Relaxed structures: Mo(110) on TiN(110) (rock salt structure)

The metal film is strained to fit the substrate, and the learned potential PET-MAD placed it. DFT then relaxed the substrate's upper half and the film's two nearest planes, with the rest of the film rigid.

The substrate's slab alone (36 N and 36 Ti atoms), relaxed in r2SCAN+rVV10:
72
Lattice="2.9876 4.2251 0 -11.9505 8.4503 0 0 0 27.3013" pbc="T T F"
N -4.482 4.226 5.5
N -1.494 4.226 5.5
N 1.493 4.226 5.5
N -10.457 8.451 5.5
N -7.469 8.451 5.5
N -4.482 8.451 5.5
Ti -1.494 2.112 5.639
Ti 1.494 2.112 5.639
Ti -7.469 6.337 5.639
Ti -4.482 6.337 5.639
Ti -1.494 6.337 5.639
Ti -7.469 10.562 5.639
N -2.988 2.112 6.949
N 0 2.112 6.949
Ti -2.988 4.225 6.86
Ti -0.001 4.225 6.86
Ti 2.987 4.225 6.86
N -8.963 6.338 6.949
N -5.975 6.338 6.949
N -2.988 6.338 6.949
Ti -8.964 8.45 6.86
Ti -5.976 8.45 6.86
Ti -2.989 8.45 6.86
N -8.963 10.563 6.949
Ti -1.494 2.113 8.447
Ti 1.494 2.113 8.447
N -4.481 4.225 8.447
N -1.494 4.225 8.447
N 1.494 4.225 8.447
Ti -7.469 6.338 8.447
Ti -4.481 6.338 8.447
Ti -1.494 6.338 8.447
N -10.457 8.45 8.447
N -7.469 8.45 8.447
N -4.481 8.45 8.447
Ti -7.469 10.563 8.447
N -2.988 2.112 9.946
N 0 2.112 9.946
N -8.963 6.338 9.946
N -5.975 6.338 9.946
N -2.988 6.338 9.946
N -8.963 10.563 9.946
Ti 0 0 9.973
Ti -5.975 4.225 9.973
Ti -2.987 4.225 9.973
Ti 0 4.225 9.973
Ti -8.963 8.45 9.973
Ti -5.975 8.45 9.973
Ti -1.494 2.112 11.543
Ti 1.493 2.112 11.543
N -4.482 4.225 11.46
N -1.494 4.225 11.46
N 1.494 4.225 11.46
Ti -7.469 6.337 11.543
Ti -4.482 6.337 11.543
Ti -1.494 6.337 11.543
N -10.457 8.45 11.46
N -7.469 8.45 11.46
N -4.482 8.45 11.46
Ti -7.469 10.562 11.543
Ti -2.988 4.224 12.769
Ti 0 4.224 12.769
Ti 2.987 4.224 12.769
Ti -8.963 8.45 12.769
Ti -5.976 8.45 12.769
Ti -2.988 8.45 12.769
N -2.988 2.112 12.902
N 0 2.112 12.902
N -8.963 6.337 12.902
N -5.975 6.337 12.902
N -2.988 6.337 12.902
N -8.963 10.563 12.902

The strained film alone (44 Mo atoms), relaxed in r2SCAN+rVV10:
44
Lattice="2.9876 4.2251 0 -11.9505 8.4503 0 0 0 27.3013" pbc="T T F"
Mo -0.86 1.751 15.164
Mo -3.304 2.903 15.164
Mo 1.856 3.287 15.164
Mo -0.588 4.439 15.164
Mo -3.033 5.592 15.164
Mo -5.477 6.744 15.164
Mo -7.921 7.896 15.164
Mo -2.761 8.28 15.164
Mo -10.366 9.049 15.164
Mo -5.205 9.433 15.164
Mo -7.65 10.585 15.164
Mo 0.49 2.514 17.314
Mo -1.954 3.667 17.314
Mo -4.399 4.819 17.314
Mo 0.762 5.203 17.314
Mo -6.843 5.971 17.314
Mo -1.682 6.355 17.314
Mo -9.287 7.123 17.314
Mo -4.127 7.508 17.314
Mo -6.571 8.66 17.314
Mo -9.016 9.812 17.314
Mo -8.744 12.501 17.314
Mo -0.866 1.747 19.547
Mo -3.31 2.899 19.547
Mo 1.85 3.283 19.547
Mo -0.594 4.436 19.547
Mo -3.039 5.588 19.547
Mo -5.483 6.74 19.547
Mo -7.927 7.892 19.547
Mo -2.767 8.277 19.547
Mo -10.372 9.045 19.547
Mo -5.211 9.429 19.547
Mo -7.656 10.581 19.547
Mo 0.492 2.515 21.769
Mo -1.952 3.667 21.769
Mo -4.397 4.82 21.769
Mo 0.764 5.204 21.769
Mo -6.841 5.972 21.769
Mo -1.681 6.356 21.769
Mo -9.285 7.124 21.769
Mo -4.125 7.508 21.769
Mo -6.569 8.661 21.769
Mo -9.014 9.813 21.769
Mo -8.742 12.502 21.769
